Relaxed structures from a DFT study of these cases:
- As in place of one N atom in the top plane of the N-terminated ε-TaN(10-11) surface
- As in place of one N atom 0.8 Å below the N-terminated ε-TaN(10-11) surface
- As in place of one N atom 2.4 Å below the N-terminated ε-TaN(10-11) surface
- As in place of one N atom 4.8 Å below the N-terminated ε-TaN(10-11) surface

They can include metastable forms, forms that only their symmetry keeps from distorting, and reference structures, such as a clean host or a free molecule. Many lattices were held, and may come from another functional. Learned potentials proposed many of the starting structures, and made any amorphous part.

A slab (1 As, 44 N and 45 Ta atoms), relaxed in rev-vdW-DF2 with the first 33 atoms held:
90
Lattice="9.488 0 0 -3.4012 8.8574 0 0 0 25.2" pbc="T T F"
N 0.359 2.33 5.5
N 5.551 5.282 5.5
N 1.255 8.235 5.5
Ta 6.535 0.306 6.053
Ta 2.239 3.258 6.053
Ta -2.057 6.211 6.053
Ta 0.359 0.523 6.462
N 7.238 2.316 6.462
Ta 5.551 3.475 6.462
N 2.942 5.268 6.462
Ta 1.254 6.428 6.462
N -1.355 8.221 6.462
Ta 3.671 0.74 6.87
Ta -0.625 3.692 6.87
Ta 4.566 6.645 6.87
N 3.864 2.828 7.423
N -0.433 5.78 7.423
N 4.759 8.732 7.423
N 5.551 0.68 7.949
N 1.254 3.633 7.949
N 6.446 6.585 7.949
Ta 7.431 1.608 8.502
Ta 3.134 4.561 8.502
Ta -1.162 7.513 8.502
N 2.942 0.666 8.91
Ta 1.254 1.825 8.91
N -1.355 3.619 8.91
Ta 6.446 4.778 8.91
N 3.837 6.571 8.91
Ta 2.15 7.73 8.91
Ta 4.566 2.043 9.318
Ta 0.27 4.995 9.318
Ta 5.462 7.948 9.318
N -0.428 1.179 9.878
N 4.762 4.131 9.877
N 0.467 7.084 9.878
N 6.446 1.981 10.404
N 2.148 4.933 10.405
N -2.145 7.884 10.406
Ta 8.329 2.917 10.95
Ta 4.029 5.867 10.95
Ta -0.265 8.82 10.953
Ta 6.45 0.176 11.36
N 3.837 1.972 11.368
Ta 2.153 3.128 11.359
N -0.459 4.926 11.369
Ta -2.143 6.082 11.364
N 4.733 7.876 11.364
Ta 0.276 0.396 11.773
Ta 5.464 3.348 11.775
Ta 1.164 6.302 11.777
N 0.469 2.489 12.322
N 5.656 5.442 12.323
N 1.363 8.393 12.322
N 7.348 3.291 12.847
N 2.157 0.329 12.86
N 3.048 6.242 12.851
Ta 4.037 1.267 13.421
Ta -0.264 4.22 13.417
Ta 4.927 7.169 13.416
N 9.037 0.315 13.797
Ta 7.361 1.477 13.801
N 4.739 3.267 13.813
Ta 3.057 4.43 13.811
N 0.434 6.226 13.817
Ta -1.253 7.388 13.844
Ta 1.162 1.689 14.228
Ta 6.352 4.651 14.222
Ta 2.057 7.606 14.228
N 5.671 0.842 14.759
N 1.363 3.791 14.758
N 6.526 6.741 14.771
N 3.049 1.601 15.301
N -1.255 4.563 15.293
N 3.928 7.509 15.298
Ta 4.955 2.635 15.892
Ta 0.663 5.584 15.888
Ta 5.788 8.55 15.88
Ta 8.198 2.722 16.228
Ta 3.891 5.659 16.221
Ta -0.328 8.634 16.249
N 0.437 1.66 16.274
N 5.626 4.608 16.296
N 1.354 7.575 16.282
Ta 6.378 0.154 16.565
Ta 2.067 3.079 16.563
Ta -2.262 6.008 16.559
N 6.545 2.049 17.119
N 2.241 4.983 17.115
As -2.104 8.027 18.053

A slab (1 As, 44 N and 45 Ta atoms), relaxed in rev-vdW-DF2 with the first 33 atoms held:
90
Lattice="9.488 0 0 -3.4012 8.8574 0 0 0 25.2" pbc="T T F"
N 0.359 2.33 5.5
N 5.551 5.282 5.5
N 1.255 8.235 5.5
Ta 6.535 0.306 6.053
Ta 2.239 3.258 6.053
Ta -2.057 6.211 6.053
Ta 0.359 0.523 6.462
N 7.238 2.316 6.462
Ta 5.551 3.475 6.462
N 2.942 5.268 6.462
Ta 1.254 6.428 6.462
N -1.355 8.221 6.462
Ta 3.671 0.74 6.87
Ta -0.625 3.692 6.87
Ta 4.566 6.645 6.87
N 3.864 2.828 7.423
N -0.433 5.78 7.423
N 4.759 8.732 7.423
N 5.551 0.68 7.949
N 1.254 3.633 7.949
N 6.446 6.585 7.949
Ta 7.431 1.608 8.502
Ta 3.134 4.561 8.502
Ta -1.162 7.513 8.502
N 2.942 0.666 8.91
Ta 1.254 1.825 8.91
N -1.355 3.619 8.91
Ta 6.446 4.778 8.91
N 3.837 6.571 8.91
Ta 2.15 7.73 8.91
Ta 4.566 2.043 9.318
Ta 0.27 4.995 9.318
Ta 5.462 7.948 9.318
N -0.43 1.182 9.872
N 4.762 4.13 9.878
N 0.467 7.081 9.88
N 6.447 1.98 10.408
N 2.146 4.933 10.406
N -2.143 7.884 10.402
Ta 4.025 5.865 10.945
Ta 8.329 2.919 10.956
Ta -0.261 8.82 10.95
Ta 6.447 0.176 11.362
N 3.844 1.972 11.372
Ta 2.158 3.13 11.367
N -0.463 4.926 11.38
Ta -2.146 6.081 11.36
N 4.73 7.878 11.352
Ta 0.283 0.401 11.755
Ta 5.466 3.347 11.78
Ta 1.161 6.298 11.785
N 0.468 2.499 12.324
N 5.654 5.433 12.316
N 1.364 8.388 12.33
N 2.166 0.337 12.841
N 7.348 3.287 12.864
N 3.038 6.23 12.854
Ta 4.051 1.268 13.425
Ta 4.912 7.161 13.383
Ta -0.271 4.223 13.451
N 9.046 0.317 13.752
Ta 7.368 1.477 13.82
N 4.742 3.273 13.825
Ta 3.039 4.416 13.807
N 0.424 6.224 13.838
Ta -1.254 7.391 13.831
Ta 1.188 1.69 14.21
Ta 6.355 4.658 14.235
Ta 2.051 7.613 14.235
N 6.514 6.726 14.722
N 5.676 0.832 14.785
N 1.351 3.788 14.772
N 3.924 7.501 15.241
N 3.076 1.594 15.302
N -1.266 4.579 15.398
Ta 5.86 8.538 15.779
Ta 4.977 2.618 15.886
Ta 0.637 5.601 15.934
Ta 8.246 2.684 16.227
Ta -0.445 8.59 16.186
N 0.526 1.57 16.301
N 5.595 4.605 16.269
Ta 3.89 5.69 16.32
N 1.292 7.617 16.265
Ta 6.47 0.053 16.609
Ta 2.092 3.079 16.559
Ta 7.089 6.105 16.587
N 6.605 2.001 17.104
N 2.21 4.978 17.147
As 5 7.418 18.061

A slab (1 As, 44 N and 45 Ta atoms), relaxed in rev-vdW-DF2 with the first 33 atoms held:
90
Lattice="9.488 0 0 -3.4012 8.8574 0 0 0 25.2" pbc="T T F"
N 0.359 2.33 5.5
N 5.551 5.282 5.5
N 1.255 8.235 5.5
Ta 6.535 0.306 6.053
Ta 2.239 3.258 6.053
Ta -2.057 6.211 6.053
Ta 0.359 0.523 6.462
N 7.238 2.316 6.462
Ta 5.551 3.475 6.462
N 2.942 5.268 6.462
Ta 1.254 6.428 6.462
N -1.355 8.221 6.462
Ta 3.671 0.74 6.87
Ta -0.625 3.692 6.87
Ta 4.566 6.645 6.87
N 3.864 2.828 7.423
N -0.433 5.78 7.423
N 4.759 8.732 7.423
N 5.551 0.68 7.949
N 1.254 3.633 7.949
N 6.446 6.585 7.949
Ta 7.431 1.608 8.502
Ta 3.134 4.561 8.502
Ta -1.162 7.513 8.502
N 2.942 0.666 8.91
Ta 1.254 1.825 8.91
N -1.355 3.619 8.91
Ta 6.446 4.778 8.91
N 3.837 6.571 8.91
Ta 2.15 7.73 8.91
Ta 4.566 2.043 9.318
Ta 0.27 4.995 9.318
Ta 5.462 7.948 9.318
N -0.428 1.178 9.88
N 4.761 4.132 9.874
N 0.468 7.083 9.879
N 6.448 1.979 10.401
N 2.149 4.934 10.406
N -2.147 7.886 10.406
Ta 8.334 2.917 10.95
Ta 4.028 5.871 10.952
Ta -0.266 8.819 10.951
Ta 6.452 0.176 11.36
N 3.839 1.967 11.365
Ta 2.155 3.131 11.363
N -0.458 4.928 11.371
Ta -2.147 6.081 11.36
N 4.733 7.877 11.373
Ta 0.271 0.395 11.781
Ta 5.465 3.344 11.761
Ta 1.169 6.302 11.78
N 0.47 2.491 12.328
N 5.651 5.437 12.309
N 1.369 8.39 12.321
N 2.152 0.333 12.85
N 7.356 3.296 12.841
N 3.051 6.232 12.862
Ta 4.036 1.253 13.412
Ta -0.266 4.227 13.429
Ta 4.928 7.158 13.438
N 9.032 0.32 13.823
Ta 7.357 1.489 13.812
N 4.748 3.237 13.771
Ta 3.082 4.419 13.797
N 0.43 6.235 13.81
Ta -1.263 7.382 13.817
Ta 1.166 1.702 14.232
Ta 6.351 4.639 14.197
Ta 2.062 7.603 14.241
N 1.375 3.804 14.748
N 5.665 0.837 14.754
N 6.517 6.718 14.795
N 3.058 1.623 15.309
N -1.273 4.596 15.31
N 3.951 7.463 15.354
Ta 4.945 2.683 15.867
Ta 0.687 5.622 15.884
Ta 5.841 8.578 15.889
Ta -0.424 8.62 16.223
N 0.423 1.706 16.276
Ta 8.166 2.762 16.262
Ta 4.012 5.557 16.282
N 1.324 7.617 16.292
Ta 2.071 3.123 16.54
Ta 6.391 0.151 16.55
Ta -2.183 6.065 16.609
N 6.494 2.045 17.098
N 2.277 5.038 17.079
N -2.068 7.979 17.137
As 5.691 4.742 18.097

A slab (1 As, 44 N and 45 Ta atoms), relaxed in rev-vdW-DF2 with the first 33 atoms held:
90
Lattice="9.488 0 0 -3.4012 8.8574 0 0 0 25.2" pbc="T T F"
N 0.359 2.33 5.5
N 5.551 5.282 5.5
N 1.255 8.235 5.5
Ta 6.535 0.306 6.053
Ta 2.239 3.258 6.053
Ta -2.057 6.211 6.053
Ta 0.359 0.523 6.462
N 7.238 2.316 6.462
Ta 5.551 3.475 6.462
N 2.942 5.268 6.462
Ta 1.254 6.428 6.462
N -1.355 8.221 6.462
Ta 3.671 0.74 6.87
Ta -0.625 3.692 6.87
Ta 4.566 6.645 6.87
N 3.864 2.828 7.423
N -0.433 5.78 7.423
N 4.759 8.732 7.423
N 5.551 0.68 7.949
N 1.254 3.633 7.949
N 6.446 6.585 7.949
Ta 7.431 1.608 8.502
Ta 3.134 4.561 8.502
Ta -1.162 7.513 8.502
N 2.942 0.666 8.91
Ta 1.254 1.825 8.91
N -1.355 3.619 8.91
Ta 6.446 4.778 8.91
N 3.837 6.571 8.91
Ta 2.15 7.73 8.91
Ta 4.566 2.043 9.318
Ta 0.27 4.995 9.318
Ta 5.462 7.948 9.318
N -0.432 1.181 9.876
N 4.766 4.129 9.882
N 0.467 7.083 9.875
N 6.442 1.984 10.408
N 2.153 4.931 10.404
N -2.149 7.882 10.404
Ta -0.268 8.82 10.945
Ta 8.319 2.919 10.952
Ta 4.038 5.862 10.956
Ta 6.452 0.176 11.356
N 3.838 1.973 11.364
Ta 2.155 3.13 11.361
N -0.464 4.927 11.362
Ta -2.149 6.079 11.37
N 4.736 7.872 11.37
Ta 0.269 0.398 11.769
Ta 5.463 3.352 11.796
Ta 1.173 6.297 11.767
N 0.46 2.495 12.312
N 1.361 8.392 12.306
N 5.666 5.43 12.355
N 2.147 0.342 12.837
N 3.063 6.228 12.847
N 7.335 3.302 12.869
Ta 4.022 1.263 13.403
Ta -0.272 4.224 13.412
Ta 4.948 7.164 13.424
N 9.025 0.329 13.807
Ta 7.338 1.486 13.808
Ta 3.078 4.427 13.842
N 0.439 6.22 13.787
Ta -1.238 7.387 13.797
N 4.742 3.244 13.853
Ta 1.143 1.708 14.207
Ta 2.069 7.597 14.195
Ta 6.343 4.645 14.313
N 5.65 0.809 14.742
N 1.353 3.788 14.744
N 6.566 6.754 14.789
N 2.999 1.598 15.258
N -1.248 4.584 15.288
N 3.943 7.537 15.253
Ta 4.866 2.503 15.928
Ta 0.624 5.595 15.867
Ta 5.869 8.588 15.884
Ta -0.321 8.646 16.208
N 0.383 1.721 16.261
Ta 8.101 2.73 16.256
Ta 3.672 5.773 16.289
N 1.392 7.535 16.269
Ta 6.394 0.078 16.552
Ta 2.027 3.069 16.554
Ta -2.027 6.203 16.581
N -2 8.09 17.133
N 6.513 1.921 17.153
As 5.686 4.563 17.23
N 2.106 4.97 17.163

A slab (1 As, 44 N and 45 Ta atoms), relaxed in rev-vdW-DF2 with the first 33 atoms held:
90
Lattice="9.488 0 0 -3.4012 8.8574 0 0 0 25.2" pbc="T T F"
N 0.359 2.33 5.5
N 5.551 5.282 5.5
N 1.255 8.235 5.5
Ta 6.535 0.306 6.053
Ta 2.239 3.258 6.053
Ta -2.057 6.211 6.053
Ta 0.359 0.523 6.462
N 7.238 2.316 6.462
Ta 5.551 3.475 6.462
N 2.942 5.268 6.462
Ta 1.254 6.428 6.462
N -1.355 8.221 6.462
Ta 3.671 0.74 6.87
Ta -0.625 3.692 6.87
Ta 4.566 6.645 6.87
N 3.864 2.828 7.423
N -0.433 5.78 7.423
N 4.759 8.732 7.423
N 5.551 0.68 7.949
N 1.254 3.633 7.949
N 6.446 6.585 7.949
Ta 7.431 1.608 8.502
Ta 3.134 4.561 8.502
Ta -1.162 7.513 8.502
N 2.942 0.666 8.91
Ta 1.254 1.825 8.91
N -1.355 3.619 8.91
Ta 6.446 4.778 8.91
N 3.837 6.571 8.91
Ta 2.15 7.73 8.91
Ta 4.566 2.043 9.318
Ta 0.27 4.995 9.318
Ta 5.462 7.948 9.318
N -0.427 1.18 9.884
N 4.767 4.131 9.877
N 0.467 7.081 9.874
N 6.445 1.984 10.405
N 2.15 4.918 10.401
N -2.152 7.884 10.413
Ta 4.036 5.856 10.949
Ta -0.257 8.834 10.934
Ta 8.328 2.912 10.959
N 4.719 7.884 11.346
Ta 6.438 0.182 11.358
N 3.844 1.982 11.363
Ta 2.149 3.12 11.368
N -0.461 4.915 11.381
Ta -2.142 6.081 11.382
Ta 0.258 0.403 11.793
Ta 5.464 3.35 11.78
Ta 1.183 6.286 11.765
N 0.463 2.486 12.344
N 1.357 8.389 12.324
N 5.652 5.434 12.354
N 2.164 0.42 12.807
N 3.026 6.218 12.837
N 7.354 3.259 12.852
Ta 4.031 1.272 13.424
Ta 4.793 7.221 13.378
Ta -0.264 4.197 13.458
Ta -0.956 7.478 13.649
Ta 7.329 1.471 13.844
N 4.711 3.237 13.828
Ta 3.05 4.418 13.822
N 0.532 6.15 13.822
N 8.989 0.337 13.87
Ta 1.138 1.68 14.269
Ta 6.353 4.487 14.283
Ta 2.05 7.598 14.25
N 5.628 0.826 14.792
N 1.37 3.767 14.787
As 6.656 6.819 14.843
N 3.004 1.56 15.328
N -1.24 4.494 15.391
N 3.889 7.523 15.351
Ta 4.895 2.601 15.947
Ta 0.662 5.563 15.933
Ta 5.719 8.657 16.116
Ta 3.913 5.644 16.24
Ta -0.468 8.546 16.249
Ta 8.118 2.684 16.323
N 1.295 7.562 16.318
N 0.423 1.711 16.379
N 5.619 4.555 16.359
Ta 6.303 0.123 16.618
Ta 2.091 3.081 16.593
Ta -2.138 5.86 16.895
N 2.258 4.986 17.136
N 6.438 2.014 17.195
N -2.072 7.849 17.255

A slab (1 As, 44 N and 45 Ta atoms), relaxed in rev-vdW-DF2 with the first 33 atoms held:
90
Lattice="9.488 0 0 -3.4012 8.8574 0 0 0 25.2" pbc="T T F"
N 0.359 2.33 5.5
N 5.551 5.282 5.5
N 1.255 8.235 5.5
Ta 6.535 0.306 6.053
Ta 2.239 3.258 6.053
Ta -2.057 6.211 6.053
Ta 0.359 0.523 6.462
N 7.238 2.316 6.462
Ta 5.551 3.475 6.462
N 2.942 5.268 6.462
Ta 1.254 6.428 6.462
N -1.355 8.221 6.462
Ta 3.671 0.74 6.87
Ta -0.625 3.692 6.87
Ta 4.566 6.645 6.87
N 3.864 2.828 7.423
N -0.433 5.78 7.423
N 4.759 8.732 7.423
N 5.551 0.68 7.949
N 1.254 3.633 7.949
N 6.446 6.585 7.949
Ta 7.431 1.608 8.502
Ta 3.134 4.561 8.502
Ta -1.162 7.513 8.502
N 2.942 0.666 8.91
Ta 1.254 1.825 8.91
N -1.355 3.619 8.91
Ta 6.446 4.778 8.91
N 3.837 6.571 8.91
Ta 2.15 7.73 8.91
Ta 4.566 2.043 9.318
Ta 0.27 4.995 9.318
Ta 5.462 7.948 9.318
N -0.433 1.168 9.897
N 4.761 4.129 9.895
N 0.468 7.089 9.886
N 6.42 1.96 10.403
N 2.162 5.029 10.366
N -2.14 7.851 10.401
Ta 8.205 2.962 10.918
Ta 4.037 5.876 10.964
Ta -0.262 8.798 10.982
Ta 2.455 3.237 11.196
Ta 6.443 0.169 11.387
N 3.93 1.905 11.393
N -0.493 4.953 11.389
Ta -2.168 6.07 11.39
N 4.701 7.84 11.393
Ta 0.261 0.215 11.824
Ta 5.463 3.338 11.818
Ta 1.148 6.302 11.808
As 0.598 2.527 12.357
N 5.633 5.423 12.369
N 1.368 8.375 12.36
N 2.17 0.264 12.925
N 7.305 3.302 12.912
N 3.022 6.212 12.895
Ta 4.03 1.231 13.482
Ta 4.893 7.128 13.487
Ta -0.385 4.345 13.567
N 9.022 0.24 13.904
Ta 7.373 1.466 13.856
N 4.697 3.243 13.874
Ta 3.017 4.402 13.87
N 0.443 6.241 13.892
Ta -1.263 7.355 13.895
Ta 6.298 4.633 14.302
Ta 2.047 7.592 14.281
Ta 1.186 1.548 14.473
N 5.67 0.829 14.807
N 6.517 6.71 14.848
N 1.33 3.761 14.869
N 3.069 1.561 15.43
N -1.31 4.545 15.435
N 3.901 7.474 15.357
Ta 4.932 2.618 15.966
Ta 0.646 5.586 15.993
Ta 5.791 8.488 16.005
Ta 8.164 2.669 16.317
Ta 3.854 5.642 16.302
Ta -0.445 8.556 16.34
N 5.579 4.604 16.362
N 1.322 7.57 16.357
N 0.412 1.642 16.462
Ta 6.355 0.114 16.621
Ta 2.067 3.086 16.672
Ta -2.275 6.009 16.661
N 6.504 2.012 17.191
N 2.206 4.985 17.222
N -2.108 7.9 17.232
